Relaxed structures: I4/mcm Nb5Si3(110) on P6422 TaSi2(10-11)

3 cells of Nb5Si3(110) on 3 of TaSi2(10-11), with [1-1-3] along [1-10-1]; the film is strained by +2.2% and +0.8% in the plane and −0.7% along its normal. The learned potential PET-MAD placed the film on the substrate, for up to three pairs of terminations. DFT then relaxed up to 6 Å on each side of the interface, with the rest of the substrate held and the rest of the film rigid, and the same atoms of each slab alone.

The interface (60 Nb, 108 Si and 36 Ta atoms), relaxed in r2SCAN+rVV10:
204
Lattice="-7.1508 -7.7447 0 7.1508 -7.7447 0 0 0 40.32" pbc="T T F"
Si 0.037 -11.385 6.753
Si -2.347 -3.641 6.753
Si 2.42 -3.641 6.753
Si -6.046 -8.401 7.268
Si -1.279 -8.401 7.268
Si 3.488 -8.401 7.268
Ta 1.237 -13.605 7.389
Ta -1.147 -5.861 7.389
Ta 3.62 -5.861 7.389
Ta -2.388 -10.668 7.864
Ta 2.379 -10.667 7.864
Ta -0.004 -2.923 7.864
Si -1.134 -12.874 8.272
Si -3.518 -5.129 8.272
Si 1.25 -5.129 8.272
Ta -3.588 -7.679 8.445
Ta 1.18 -7.679 8.445
Ta 5.947 -7.679 8.445
Si -4.776 -9.952 8.81
Si -0.009 -9.952 8.81
Si 4.758 -9.952 8.81
Si 1.12 -12.142 9.565
Si -6.011 -6.967 9.624
Si -1.244 -6.967 9.624
Si 3.524 -6.967 9.624
Si -1.263 -4.397 9.565
Si 3.504 -4.397 9.565
Si -2.394 -9.156 10.192
Si 2.373 -9.156 10.192
Si -0.011 -1.412 10.192
Si -1.136 -13.975 10.694
Ta -1.194 -11.375 10.698
Ta 3.573 -11.375 10.698
Si -3.52 -6.23 10.694
Si 1.247 -6.23 10.694
Ta 1.19 -3.63 10.698
Ta -4.764 -8.447 11.305
Ta 0.003 -8.447 11.305
Ta 4.771 -8.447 11.305
Ta 1.194 -13.243 11.896
Si -3.525 -10.649 11.899
Si 1.242 -10.649 11.899
Ta -1.189 -5.498 11.896
Ta 3.578 -5.498 11.896
Si -1.142 -2.905 11.899
Si -2.384 -7.752 12.384
Si 2.384 -7.752 12.384
Si 0 -0.008 12.384
Si -1.249 -9.949 12.994
Si 3.518 -9.949 12.994
Si 1.134 -2.205 12.994
Si -1.249 -12.495 13.05
Si -3.633 -4.751 13.05
Si 1.134 -4.751 13.05
Si -4.767 -6.948 13.66
Si 0 -6.948 13.66
Si 4.767 -6.948 13.66
Si 1.249 -11.797 14.158
Ta -3.575 -9.198 14.186
Ta 1.192 -9.198 14.186
Si -1.134 -4.053 14.158
Si 3.633 -4.053 14.158
Ta -1.192 -1.453 14.186
Ta -0.003 -14 14.79
Ta -2.393 -6.266 14.76
Ta 2.379 -6.263 14.759
Ta 1.184 -3.321 15.348
Ta -1.174 -11.054 15.381
Ta 3.561 -11.051 15.352
Si -5.911 -8.444 15.383
Si -1.131 -8.429 15.35
Si 3.625 -8.433 15.355
Si -4.779 -5.574 15.917
Si 0 -5.599 15.884
Si 4.767 -5.562 15.912
Si -3.66 -10.307 16.526
Si -3.647 -7.743 16.496
Si 5.889 -7.731 16.523
Si -1.29 -2.57 16.506
Si 1.143 -10.318 16.594
Si 1.159 -7.754 16.586
Si -2.415 -4.879 17.054
Si 2.424 -4.793 17.103
Si -0.004 -12.529 17.216
Si -1.094 -9.543 17.539
Si 3.618 -9.558 17.571
Si 1.195 -1.806 17.636
Ta 3.585 -6.99 17.749
Ta -5.962 -7.014 17.782
Ta -1.178 -7.013 17.766
Ta 0.048 -4.074 18.094
Ta 2.435 -11.865 18.265
Ta -2.343 -11.729 18.262
Ta -3.607 -8.856 18.759
Ta 5.935 -8.879 18.789
Si 1.282 -6.262 18.864
Si -2.264 -3.545 19.025
Si -1.26 -14.096 19.141
Ta 1.113 -8.829 19.097
Si -3.489 -6.34 19.107
Si 2.253 -3.39 19.182
Si 0.272 -11.328 19.519
Si -1.42 -9.784 19.879
Si 3.511 -5.312 19.933
Si 3.343 -9.918 20.01
Si -1.062 -5.314 19.974
Si 1.267 -13.513 20.191
Si 1.118 -1.235 20.341
Nb -1.686 -7.483 20.984
Nb 3.93 -7.544 21.012
Nb -3.496 -4.662 21.136
Nb -1.35 -12.45 21.187
Nb -3.596 -10.277 21.209
Nb -1.252 -2.493 21.213
Si 1.115 -7.448 21.671
Nb -0.31 -15.134 21.951
Nb -4.59 -7.442 21.955
Si 1.139 -2.969 22.114
Si 1.165 -12.119 22.162
Nb -0.349 -9.894 22.237
Nb 2.62 -5.126 22.35
Nb 2.605 -9.851 22.372
Nb -0.339 -5.138 22.392
Si -2.553 -8.773 23.154
Si 4.834 -8.754 23.176
Si -2.548 -6.212 23.17
Si 4.802 -6.216 23.181
Si -2.446 -11.367 23.282
Si -2.429 -3.615 23.277
Nb -0.393 -7.53 24.119
Nb 2.654 -7.481 24.135
Nb -0.334 -12.633 24.224
Nb 2.616 -12.632 24.243
Nb -4.564 -10.079 24.232
Nb -0.312 -2.324 24.229
Si -6.014 -7.492 24.295
Si 1.097 -10.141 24.435
Si 1.15 -4.833 24.461
Nb -1.426 -10.033 25.292
Nb 3.677 -10.022 25.304
Nb -3.476 -7.498 25.255
Nb 5.756 -7.482 25.261
Nb -1.409 -4.963 25.294
Nb 3.683 -4.958 25.296
Nb 1.137 -13.943 26.721
Si -1.203 -12.652 26.722
Nb 1.139 -11.367 26.721
Si -3.674 -10.078 26.722
Nb -6.012 -8.785 26.721
Nb 1.137 -8.779 26.721
Si -1.203 -7.489 26.722
Si 3.477 -7.496 26.722
Nb 1.139 -6.204 26.721
Si -3.674 -4.915 26.722
Nb 1.137 -3.616 26.721
Si -1.203 -2.326 26.722
Nb -1.414 -10.075 28.162
Nb 3.687 -10.073 28.161
Nb -3.464 -7.491 28.161
Nb 5.737 -7.494 28.162
Nb -1.414 -4.912 28.162
Nb 3.687 -4.91 28.161
Si 1.138 -10.074 29.036
Si -6.013 -7.493 29.036
Si 1.138 -4.911 29.036
Nb -0.352 -12.655 29.235
Nb -4.524 -10.076 29.235
Nb -0.352 -7.492 29.235
Nb 2.627 -7.495 29.235
Nb -4.524 -4.913 29.235
Nb -0.352 -2.329 29.235
Si -2.438 -11.365 30.277
Si -2.438 -8.784 30.276
Si 4.713 -8.783 30.277
Si -2.438 -6.202 30.277
Si 4.713 -6.202 30.276
Si -2.438 -3.621 30.276
Nb -0.296 -10.075 31.176
Nb 2.572 -10.077 31.178
Nb -4.578 -7.495 31.178
Nb 6.855 -7.493 31.176
Nb -0.296 -4.912 31.176
Nb 2.572 -4.913 31.178
Si 1.137 -12.659 31.388
Si 1.137 -7.496 31.388
Si 1.137 -2.333 31.388
Nb -1.391 -12.657 32.404
Nb -3.489 -10.075 32.401
Nb -1.391 -7.494 32.404
Nb 3.662 -7.494 32.401
Nb -3.489 -4.912 32.401
Nb -1.391 -2.33 32.404
Nb 1.137 -13.946 33.618
Nb 1.135 -11.368 33.617
Nb -6.016 -8.787 33.617
Nb 1.137 -8.783 33.618
Nb 1.135 -6.205 33.617
Nb 1.137 -3.62 33.618
Si -1.163 -10.073 33.659
Si 3.434 -10.076 33.661
Si -3.717 -7.494 33.661
Si 5.988 -7.491 33.659
Si -1.163 -4.91 33.659
Si 3.434 -4.913 33.661

The strained slab of I4/mcm Nb5Si3(110) alone (60 Nb and 36 Si atoms), relaxed in r2SCAN+rVV10:
96
Lattice="-7.1508 -7.7447 0 7.1508 -7.7447 0 0 0 25.6" pbc="T T F"
Nb -1.57 -12.697 6.599
Nb -3.283 -10.119 6.599
Nb -1.569 -7.533 6.599
Nb 3.867 -7.539 6.599
Nb -3.284 -4.957 6.599
Nb -1.569 -2.37 6.599
Si 1.148 -12.698 7.141
Si 1.149 -7.534 7.142
Si 1.149 -2.372 7.141
Nb -0.368 -10.116 7.587
Nb 2.666 -10.114 7.586
Nb -4.485 -7.534 7.586
Nb 6.783 -7.534 7.587
Nb -0.368 -4.953 7.587
Nb 2.666 -4.951 7.586
Si -2.426 -11.408 8.622
Si -2.427 -8.826 8.619
Si 4.725 -8.826 8.622
Si -2.426 -6.245 8.622
Si 4.724 -6.245 8.619
Si -2.427 -3.663 8.619
Nb -0.304 -12.699 9.49
Nb -4.549 -10.118 9.489
Nb -0.304 -7.535 9.49
Nb 2.602 -7.537 9.489
Nb -4.549 -4.955 9.489
Nb -0.304 -2.373 9.49
Si 1.149 -10.117 9.73
Si -6.002 -7.535 9.73
Si 1.149 -4.954 9.73
Nb -1.396 -10.116 10.646
Nb 3.694 -10.118 10.646
Nb -3.457 -7.536 10.646
Nb 5.754 -7.534 10.646
Nb -1.396 -4.952 10.646
Nb 3.694 -4.955 10.646
Nb 1.148 -13.985 12.057
Si -1.192 -12.695 12.057
Nb 1.15 -11.41 12.056
Si -3.663 -10.12 12.057
Nb -6.001 -8.828 12.056
Nb 1.148 -8.822 12.057
Si -1.192 -7.532 12.057
Si 3.488 -7.539 12.057
Nb 1.15 -6.246 12.056
Si -3.663 -4.957 12.057
Nb 1.148 -3.659 12.057
Si -1.192 -2.369 12.057
Nb -1.403 -10.118 13.497
Nb 3.698 -10.115 13.496
Nb -3.453 -7.534 13.496
Nb 5.748 -7.536 13.497
Nb -1.403 -4.955 13.497
Nb 3.698 -4.952 13.496
Si 1.149 -10.117 14.371
Si -6.002 -7.535 14.371
Si 1.149 -4.954 14.371
Nb -0.341 -12.698 14.57
Nb -4.513 -10.119 14.571
Nb -0.341 -7.535 14.57
Nb 2.638 -7.537 14.571
Nb -4.513 -4.956 14.571
Nb -0.341 -2.372 14.57
Si -2.427 -11.408 15.612
Si -2.427 -8.827 15.611
Si 4.724 -8.826 15.612
Si -2.427 -6.244 15.612
Si 4.724 -6.245 15.611
Si -2.427 -3.663 15.611
Nb -0.285 -10.117 16.512
Nb 2.583 -10.119 16.513
Nb -4.567 -7.538 16.513
Nb 6.866 -7.536 16.512
Nb -0.285 -4.954 16.512
Nb 2.583 -4.956 16.513
Si 1.148 -12.702 16.723
Si 1.148 -7.539 16.723
Si 1.148 -2.376 16.723
Nb -1.38 -12.699 17.739
Nb -3.478 -10.118 17.736
Nb -1.38 -7.536 17.739
Nb 3.673 -7.536 17.736
Nb -3.478 -4.955 17.736
Nb -1.38 -2.373 17.739
Nb 1.148 -13.989 18.953
Nb 1.146 -11.411 18.952
Si -1.152 -10.115 18.994
Si 3.445 -10.119 18.996
Nb -6.005 -8.83 18.952
Nb 1.148 -8.825 18.953
Si -3.706 -7.537 18.996
Si 5.999 -7.534 18.994
Nb 1.146 -6.248 18.952
Si -1.152 -4.952 18.994
Si 3.445 -4.955 18.996
Nb 1.148 -3.662 18.953

The interface (60 Nb, 108 Si and 36 Ta atoms), relaxed in r2SCAN+rVV10:
204
Lattice="-7.1508 -7.7447 0 7.1508 -7.7447 0 0 0 40.32" pbc="T T F"
Si -3.571 -11.084 6.632
Si 1.196 -11.084 6.632
Si -1.188 -3.34 6.632
Si -2.378 -8.962 7.007
Si 2.389 -8.962 7.007
Si 0.005 -1.218 7.007
Si -1.272 -13.94 7.627
Si -3.656 -6.195 7.627
Si 1.112 -6.195 7.627
Ta -1.166 -11.361 7.659
Ta 3.602 -11.361 7.659
Ta 1.218 -3.616 7.659
Ta -4.783 -8.485 8.157
Ta -0.016 -8.485 8.157
Ta 4.751 -8.485 8.157
Ta 1.166 -13.196 8.762
Ta -1.218 -5.452 8.762
Ta 3.55 -5.452 8.762
Si -3.498 -10.63 8.95
Si 1.27 -10.63 8.95
Si -1.114 -2.886 8.95
Si -0.005 -15.471 9.203
Si -2.388 -7.727 9.203
Si 2.379 -7.727 9.203
Si -1.254 -12.496 9.942
Si -1.25 -9.924 9.899
Si 3.518 -9.924 9.899
Si -3.637 -4.752 9.942
Si 1.13 -4.752 9.942
Si 1.134 -2.179 9.899
Si -4.784 -6.94 10.523
Si -0.017 -6.94 10.523
Si 4.75 -6.94 10.523
Si 1.247 -11.803 11.093
Ta -3.567 -9.159 11.075
Ta 1.2 -9.159 11.075
Si -1.137 -4.058 11.093
Si 3.631 -4.058 11.093
Ta -1.183 -1.414 11.075
Ta -0.002 -13.99 11.652
Ta -2.386 -6.245 11.652
Ta 2.381 -6.245 11.652
Ta -1.192 -11.046 12.223
Ta 3.575 -11.046 12.223
Ta 1.192 -3.301 12.223
Si -5.901 -8.447 12.252
Si -1.134 -8.447 12.252
Si 3.633 -8.447 12.252
Si -4.767 -5.551 12.749
Si 0 -5.551 12.749
Si 4.767 -5.551 12.749
Si -3.633 -10.295 13.416
Si 1.134 -10.295 13.416
Si -3.633 -7.748 13.36
Si 1.134 -7.748 13.36
Si 5.902 -7.748 13.36
Si -1.249 -2.55 13.416
Si 0 -12.492 14.026
Si -2.384 -4.747 14.026
Si 2.384 -4.747 14.026
Si -1.134 -9.596 14.524
Si 3.633 -9.596 14.524
Si 1.249 -1.852 14.524
Ta -5.959 -6.997 14.552
Ta -1.192 -6.997 14.552
Ta 3.575 -6.997 14.552
Ta -2.382 -11.788 15.142
Ta 2.377 -11.782 15.134
Ta -0.008 -4.055 15.124
Ta -3.574 -8.86 15.745
Ta 1.178 -8.862 15.716
Ta 5.96 -8.873 15.714
Si -3.52 -6.213 15.72
Si 1.223 -6.233 15.696
Si -1.146 -13.988 15.761
Si -0.023 -11.119 16.269
Si -2.387 -3.372 16.272
Si 2.382 -3.353 16.262
Si 1.125 -13.258 16.84
Si 3.491 -5.508 16.824
Si -6.02 -8.118 16.893
Si 3.511 -8.132 16.911
Si -1.246 -5.531 16.948
Si -1.281 -8.084 16.969
Si 2.391 -10.317 17.509
Si 0.039 -2.601 17.537
Si -2.371 -10.285 17.664
Si 1.277 -7.38 17.848
Si -3.501 -7.343 17.889
Si 6.012 -7.402 17.996
Ta 1.196 -4.826 18.035
Ta -1.224 -12.593 18.099
Ta -3.563 -4.768 18.14
Ta 0.029 -9.613 18.516
Ta 4.862 -9.604 18.514
Ta -4.834 -9.584 18.68
Ta -5.975 -6.618 19.081
Ta 3.596 -6.611 19.073
Ta -1.23 -6.615 19.372
Si 3.481 -4.075 19.443
Si 1.076 -11.834 19.467
Si -0.955 -3.984 19.538
Si -0.075 -1.317 19.693
Si 3.204 -10.549 20.084
Si -3.62 -7.774 20.121
Si 1.247 -7.795 20.086
Si 5.913 -6.631 20.482
Si -1.304 -8.984 20.63
Nb 1.366 -5.131 20.988
Nb -4.061 -5.2 21.11
Nb 3.493 -8.036 21.347
Nb -3.781 -10.119 21.399
Nb 1.102 -10.118 21.405
Nb -5.883 -7.837 21.461
Si -1.325 -5.147 21.84
Nb 4.367 -5.1 22.006
Nb 0.16 -12.914 22.183
Si -1.312 -10.73 22.208
Nb 0.192 -2.764 22.2
Si 5.9 -8.327 22.256
Nb 4.397 -10.54 22.42
Nb 0.186 -7.522 22.439
Nb -2.744 -7.544 22.482
Si 2.383 -6.419 23.221
Si 2.311 -3.885 23.248
Si 2.225 -11.637 23.318
Si -4.853 -9.051 23.448
Si 2.278 -9.03 23.428
Si -4.915 -6.403 23.367
Nb 0.207 -5.165 24.225
Nb -2.758 -10.328 24.338
Nb -6.966 -7.753 24.348
Nb 4.408 -7.739 24.338
Nb -2.79 -5.163 24.273
Si -1.321 -12.915 24.422
Nb 0.164 -10.313 24.361
Si -1.234 -2.531 24.508
Si -1.269 -7.861 24.56
Nb 3.301 -5.161 25.349
Nb 1.234 -12.889 25.398
Nb 3.345 -10.365 25.411
Nb 1.268 -7.668 25.41
Nb 1.261 -2.643 25.414
Nb -3.813 -7.705 25.457
Nb -1.284 -11.618 26.836
Si -3.624 -10.328 26.837
Si 1.056 -10.334 26.836
Nb -1.283 -9.042 26.836
Nb 5.867 -9.036 26.836
Si -6.095 -7.753 26.836
Si 3.527 -7.746 26.837
Nb -1.284 -6.455 26.836
Nb 5.868 -6.46 26.836
Si -3.624 -5.165 26.837
Si 1.056 -5.171 26.836
Nb -1.283 -3.879 26.836
Nb 1.266 -12.911 28.275
Nb 3.315 -10.332 28.276
Nb -3.836 -7.75 28.276
Nb 1.266 -7.748 28.275
Nb 3.315 -5.169 28.276
Nb 1.266 -2.585 28.275
Si -1.284 -12.913 29.151
Si -1.284 -7.75 29.151
Si -1.284 -2.586 29.151
Nb -2.773 -10.33 29.35
Nb 4.378 -7.749 29.35
Nb -2.773 -5.167 29.35
Nb 0.205 -10.333 29.35
Nb -6.946 -7.751 29.35
Nb 0.205 -5.17 29.35
Si 2.292 -11.621 30.391
Si -4.859 -9.04 30.391
Si 2.292 -9.041 30.39
Si -4.859 -6.459 30.39
Si 2.292 -6.458 30.391
Si 2.292 -3.877 30.39
Nb 0.151 -12.915 31.293
Nb 4.433 -10.331 31.291
Nb 0.151 -7.752 31.293
Nb -2.718 -7.75 31.291
Nb 4.433 -5.168 31.291
Nb 0.151 -2.589 31.293
Si -1.285 -10.334 31.503
Si 5.866 -7.753 31.503
Si -1.285 -5.171 31.503
Nb -3.812 -10.332 32.519
Nb 1.24 -10.332 32.516
Nb -5.91 -7.75 32.516
Nb 3.338 -7.75 32.519
Nb -3.812 -5.169 32.519
Nb 1.24 -5.169 32.516
Nb -1.285 -11.621 33.733
Nb -1.286 -9.044 33.731
Nb 5.866 -9.039 33.733
Nb -1.285 -6.458 33.733
Nb 5.864 -6.462 33.731
Nb -1.286 -3.88 33.731
Si 1.013 -12.914 33.776
Si 3.567 -10.329 33.774
Si 1.013 -7.751 33.776
Si -3.584 -7.748 33.774
Si 3.567 -5.166 33.774
Si 1.013 -2.588 33.776

The interface (60 Nb, 108 Si and 36 Ta atoms), relaxed in r2SCAN+rVV10:
204
Lattice="-7.1508 -7.7447 0 7.1508 -7.7447 0 0 0 40.32" pbc="T T F"
Si 1.222 -12.018 6.793
Si -5.982 -6.741 6.78
Si -1.215 -6.741 6.78
Si 3.552 -6.741 6.78
Si -1.161 -4.273 6.793
Si 3.606 -4.273 6.793
Si -2.397 -9.13 7.357
Si 2.37 -9.13 7.357
Si -0.013 -1.385 7.357
Si -1.146 -13.997 7.806
Si -3.53 -6.252 7.806
Si 1.237 -6.252 7.806
Ta -1.18 -11.398 7.89
Ta 3.588 -11.398 7.89
Ta 1.204 -3.653 7.89
Ta -4.798 -8.425 8.459
Ta -0.03 -8.425 8.459
Ta 4.737 -8.425 8.459
Si -3.546 -10.652 9.034
Si 1.221 -10.652 9.034
Si -1.162 -2.908 9.034
Ta 1.18 -13.241 9.139
Ta -1.203 -5.497 9.139
Ta 3.564 -5.496 9.139
Si -2.418 -7.753 9.526
Si 2.349 -7.753 9.526
Si 7.116 -7.753 9.526
Si -1.255 -12.505 10.214
Si -1.269 -9.953 10.165
Si 3.498 -9.953 10.165
Si -3.638 -4.761 10.214
Si 1.129 -4.76 10.214
Si 1.114 -2.208 10.165
Si -4.757 -6.973 10.83
Si 0.01 -6.973 10.83
Si 4.777 -6.973 10.83
Si 1.247 -11.784 11.35
Si -1.136 -4.04 11.35
Si 3.631 -4.04 11.35
Ta -3.582 -9.19 11.371
Ta 1.185 -9.19 11.371
Ta -1.198 -1.445 11.371
Ta 0 -13.994 11.934
Ta -2.384 -6.25 11.934
Ta 2.384 -6.25 11.934
Ta -1.192 -11.046 12.516
Ta 3.575 -11.046 12.516
Si -5.901 -8.447 12.544
Si -1.134 -8.447 12.544
Si 3.633 -8.447 12.544
Ta 1.192 -3.301 12.516
Si -4.767 -5.551 13.042
Si 0 -5.551 13.042
Si 4.767 -5.551 13.042
Si -3.633 -10.295 13.709
Si 1.134 -10.295 13.709
Si -3.633 -7.748 13.652
Si 1.134 -7.748 13.652
Si 5.902 -7.748 13.652
Si -1.249 -2.55 13.709
Si 0 -12.492 14.319
Si -2.384 -4.747 14.319
Si 2.384 -4.747 14.319
Si -1.137 -9.621 14.828
Si 3.629 -9.594 14.833
Ta -5.959 -7.005 14.846
Ta -1.197 -7.021 14.808
Si 1.257 -1.856 14.846
Ta 3.595 -6.998 14.877
Ta 2.382 -11.798 15.424
Ta 0.006 -4.04 15.395
Ta -2.389 -11.804 15.452
Ta -3.571 -8.886 16.027
Ta 1.205 -8.867 16.027
Si -3.538 -6.271 15.983
Si 1.239 -6.264 16.045
Si -1.131 -13.995 16.064
Ta 5.981 -8.854 16.061
Si -2.401 -3.34 16.533
Si -0.009 -11.092 16.552
Si 2.359 -3.363 16.601
Si -1.305 -5.528 17.001
Si 1.103 -13.295 17.137
Si -1.244 -8.217 17.135
Si -5.971 -8.141 17.223
Si 3.513 -5.48 17.216
Si 3.495 -8.055 17.253
Si 2.385 -10.302 17.893
Si 0.032 -2.543 17.919
Si -2.455 -10.336 17.985
Si -3.438 -7.395 18.248
Ta -3.643 -4.841 18.247
Ta -1.186 -12.52 18.326
Ta 1.07 -4.851 18.284
Si 1.342 -7.453 18.437
Si 5.951 -7.294 18.421
Ta -0.009 -9.66 18.895
Ta 4.746 -9.604 18.88
Ta -4.813 -9.54 19.189
Ta -0.99 -6.639 19.183
Si -1.418 -4.167 19.279
Ta -5.658 -6.653 19.444
Si 1.145 -11.865 19.641
Ta 3.572 -6.513 19.562
Si -0.05 -0.891 19.937
Si -2.395 -8.586 19.974
Si 2.386 -9.287 20.237
Si 2.409 -4.266 20.321
Nb -2.327 -10.962 20.85
Nb -0.595 -13.503 21.077
Nb -0.134 -3.121 21.134
Nb -2.473 -5.679 21.226
Nb -0.129 -8.184 21.266
Nb 4.854 -8.24 21.308
Si -5.025 -5.581 21.857
Nb 0.82 -10.832 22.076
Nb 3.716 -10.85 22.143
Si 2.356 -7.734 22.069
Si 2.329 -2.698 22.065
Nb 0.819 -5.579 22.168
Nb -3.45 -8.164 22.271
Nb -6.345 -8.139 22.278
Nb 3.719 -5.486 22.329
Si -1.281 -12.042 23.156
Si -1.311 -9.536 23.157
Si -1.31 -6.902 23.235
Si -1.325 -4.366 23.185
Si -1.284 -1.839 23.222
Si 5.805 -6.906 23.293
Nb 0.757 -13.36 24.17
Nb -3.363 -10.777 24.195
Nb 3.736 -8.268 24.221
Nb 0.804 -8.241 24.203
Nb -3.457 -5.641 24.195
Nb 0.798 -3.113 24.187
Si 2.252 -10.784 24.348
Si -4.893 -8.21 24.429
Si 2.219 -5.681 24.421
Nb -0.289 -10.79 25.257
Nb -2.344 -8.228 25.288
Nb -0.299 -5.633 25.282
Nb 4.792 -5.601 25.305
Nb -2.355 -3.094 25.267
Nb -0.281 -0.509 25.3
Si -0.077 -13.381 26.718
Nb 2.264 -12.096 26.717
Si -2.549 -10.806 26.717
Nb -4.887 -9.514 26.717
Nb 2.262 -9.508 26.717
Si -0.077 -8.218 26.718
Si 4.602 -8.225 26.717
Nb -4.889 -6.927 26.717
Nb 2.264 -6.932 26.717
Si -2.549 -5.643 26.717
Nb 2.262 -4.345 26.717
Si -0.077 -3.055 26.718
Nb -0.289 -10.804 28.157
Nb -2.339 -8.22 28.156
Nb -0.289 -5.641 28.157
Nb 4.812 -5.638 28.156
Nb -2.339 -3.057 28.156
Nb -0.289 -0.478 28.157
Si 2.263 -10.803 29.031
Si -4.888 -8.222 29.031
Si 2.263 -5.64 29.031
Nb 0.773 -13.384 29.23
Nb -3.399 -10.805 29.231
Nb 0.773 -8.221 29.23
Nb 3.752 -8.223 29.231
Nb -3.399 -5.642 29.231
Nb 0.773 -3.058 29.23
Si -1.313 -12.093 30.272
Si -1.313 -9.513 30.271
Si -1.313 -6.93 30.272
Si 5.838 -6.931 30.271
Si -1.313 -4.349 30.271
Si -1.313 -1.767 30.272
Nb 0.829 -10.803 31.172
Nb 3.697 -10.805 31.173
Nb -6.322 -8.222 31.172
Nb -3.453 -8.224 31.173
Nb 0.829 -5.64 31.172
Nb 3.697 -5.642 31.173
Si 2.262 -8.225 31.384
Si -4.889 -5.643 31.384
Si 2.262 -3.062 31.384
Nb -0.266 -13.385 32.4
Nb -2.364 -10.804 32.397
Nb -0.266 -8.222 32.4
Nb 4.787 -8.222 32.397
Nb -2.364 -5.641 32.397
Nb -0.266 -3.059 32.4
Nb 2.26 -12.097 33.612
Nb -4.891 -9.516 33.612
Nb 2.262 -9.511 33.614
Nb -4.889 -6.93 33.614
Nb 2.26 -6.934 33.612
Nb 2.262 -4.348 33.614
Si -0.038 -10.801 33.654
Si -2.592 -8.223 33.657
Si -0.038 -5.638 33.654
Si 4.559 -5.641 33.657
Si -2.592 -3.06 33.657
Si -0.038 -0.475 33.654
